Relaxed crystal structures

Ca2VO4 (Pbam), relaxed in HSE06:
{"group": "Pbam", "cell": {"a": 5.651, "b": 9.236, "c": 3.176}, "sites": [["Ca", "4g", 0.0808, 0.3202, 0], ["V", "2b", 0, 0, 0.5], ["O", "4g", 0.2164, 0.0494, 0], ["O", "4h", 0.1213, 0.8162, 0.5]]}

La2MgO4 (Pbam), relaxed in HSE06:
{"group": "Pbam", "cell": {"a": 6, "b": 9.528, "c": 3.552}, "sites": [["La", "4g", 0.0936, 0.3221, 0], ["Mg", "2b", 0, 0, 0.5], ["O", "4g", 0.2483, 0.0503, 0], ["O", "4h", 0.1197, 0.8042, 0.5]]}

Ca2GeO4 (Pbam), relaxed in HSE06:
{"group": "Pbam", "cell": {"a": 5.666, "b": 9.328, "c": 3.12}, "sites": [["Ca", "4g", 0.0767, 0.319, 0], ["Ge", "2b", 0, 0, 0.5], ["O", "4g", 0.2137, 0.0503, 0], ["O", "4h", 0.1229, 0.819, 0.5]]}

Ca2TiO4 (Pbam), relaxed in HSE06:
{"group": "Pbam", "cell": {"a": 5.658, "b": 9.501, "c": 3.143}, "sites": [["Ca", "4g", 0.0759, 0.3194, 0], ["Ti", "2b", 0, 0, 0.5], ["O", "4g", 0.2175, 0.0466, 0], ["O", "4h", 0.1258, 0.8139, 0.5]]}

Ca2MnO4 (Pbam), relaxed in HSE06:
{"group": "Pbam", "cell": {"a": 5.664, "b": 9.336, "c": 3.094}, "sites": [["Ca", "4g", 0.0804, 0.3175, 0], ["Mn", "2b", 0, 0, 0.5], ["O", "4g", 0.2085, 0.0479, 0], ["O", "4h", 0.124, 0.8153, 0.5]]}

Na2TeO4 (Pbam), relaxed in HSE06:
{"group": "Pbam", "cell": {"a": 5.694, "b": 10.005, "c": 3.081}, "sites": [["Na", "4g", 0.0571, 0.3096, 0], ["Te", "2b", 0, 0, 0.5], ["O", "4g", 0.2072, 0.0543, 0], ["O", "4h", 0.1367, 0.8335, 0.5]]}

Sr2HfO4 (Pbam), relaxed in HSE06:
{"group": "Pbam", "cell": {"a": 6.033, "b": 10.271, "c": 3.351}, "sites": [["Sr", "4g", 0.0664, 0.3203, 0], ["Hf", "2b", 0, 0, 0.5], ["O", "4g", 0.2133, 0.0454, 0], ["O", "4h", 0.1315, 0.8151, 0.5]]}

Ca2CrO4 (Pbam), relaxed in HSE06:
{"group": "Pbam", "cell": {"a": 5.659, "b": 9.279, "c": 3.119}, "sites": [["Ca", "4g", 0.0803, 0.3194, 0], ["Cr", "2b", 0, 0, 0.5], ["O", "4g", 0.2119, 0.0488, 0], ["O", "4h", 0.1225, 0.8161, 0.5]]}

Sr2SnO4 (Pbam), relaxed in HSE06:
{"group": "Pbam", "cell": {"a": 6.064, "b": 10.118, "c": 3.363}, "sites": [["Sr", "4g", 0.0703, 0.3199, 0], ["Sn", "2b", 0, 0, 0.5], ["O", "4g", 0.2132, 0.0489, 0], ["O", "4h", 0.1285, 0.816, 0.5]]}
